Relaxed point defects in MnAl5 (R-3c)

Each is one defect in a periodic cell, named by the atoms that it adds and removes. Nearby atoms may have rearranged, and its site needn't be the most stable one. Unless it was free, the lattice is the bulk crystal's, which may come from another functional.

One Mn vacancy (Al40Mn7, net moment 2.5 μB), relaxed in r2SCAN:
47
Lattice="2.4168 1.4102 8.9222 4.8337 8.35 0.0174 -4.8337 8.35 0.0174" pbc="T T T"
Mn 2.411 4.18 0.015
Al 0 5.565 0.043
Mn 2.407 12.533 0.032
Al -2.41 9.757 0.055
Al 2.397 9.753 0.059
Al -0.007 13.901 0.066
Al 0.774 1.386 2.212
Al -1.632 5.555 2.247
Al 3.212 5.603 2.23
Al 0.812 7.013 2.248
Al -1.625 8.321 2.244
Al 3.25 8.323 2.236
Al 3.271 11.138 2.234
Al 0.818 15.348 2.237
Al 0.844 4.153 2.257
Al 0.758 9.737 2.263
Al -1.577 11.193 2.259
Al 0.848 12.466 2.273
Al -0.005 5.582 4.445
Al 2.422 9.741 4.439
Al -0.002 13.914 4.45
Mn -0.004 2.797 4.462
Al 2.415 4.178 4.498
Mn 2.407 6.961 4.471
Al 4.838 8.343 4.488
Al -0.013 8.366 4.509
Al -2.429 9.762 4.456
Mn 0.006 11.133 4.483
Al 2.423 12.507 4.505
Mn 2.408 15.294 4.496
Al 1.599 2.768 6.704
Al 1.578 5.619 6.705
Al 4.003 6.925 6.693
Al -0.842 6.981 6.719
Al 1.673 8.368 6.695
Al -0.837 9.783 6.73
Al 4.048 9.773 6.72
Al 1.607 11.119 6.7
Al -0.787 12.503 6.724
Al 4.064 12.553 6.713
Al 1.579 13.933 6.718
Al 1.644 16.722 6.742
Al 2.413 4.215 8.902
Al 0.019 8.362 8.913
Al 4.819 8.359 8.916
Mn 2.412 9.766 8.93
Al 2.413 12.549 8.927

One Al vacancy (Al39Mn8, net moment 0.6 μB), relaxed in r2SCAN:
47
Lattice="2.4168 1.4102 8.9222 4.8337 8.35 0.0174 -4.8337 8.35 0.0174" pbc="T T T"
Al 0.017 5.578 0.032
Mn -0.012 8.376 0.031
Mn 0.029 0.045 0.083
Al 2.426 9.726 0.065
Al -2.411 9.758 0.065
Al 0.852 4.139 2.241
Al -1.609 5.56 2.218
Al 3.218 5.56 2.24
Al 0.878 7.007 2.199
Al -1.557 8.31 2.249
Al 0.845 12.5 2.241
Al 0.809 1.406 2.261
Al 3.297 8.313 2.297
Al 0.799 9.754 2.25
Al -1.571 11.166 2.269
Al 3.269 11.174 2.252
Al 0.864 15.35 2.261
Al 0.011 5.566 4.422
Mn -2.378 6.918 4.4
Al 2.418 4.145 4.508
Mn 2.408 6.942 4.455
Al 0.002 8.34 4.493
Al -2.408 9.683 4.503
Al 2.432 9.74 4.456
Mn 0.01 11.131 4.488
Mn 4.851 11.098 4.508
Al 2.427 12.524 4.507
Al 0.007 13.931 4.452
Al 4.922 8.326 4.585
Al 1.589 2.676 6.719
Al 1.581 5.596 6.697
Al -0.881 6.976 6.669
Al 3.997 6.966 6.7
Al 1.624 8.361 6.704
Al -0.881 9.754 6.743
Al 3.995 9.759 6.719
Al 1.581 11.131 6.715
Al -0.763 12.55 6.718
Al 4.073 12.527 6.713
Al 1.593 14.05 6.698
Al 4.918 8.401 8.845
Al 2.424 4.202 8.907
Mn 0.005 5.592 8.92
Mn 4.851 5.63 8.915
Al -0.005 8.385 8.908
Al 2.416 12.581 8.908
Al 2.418 15.39 8.935
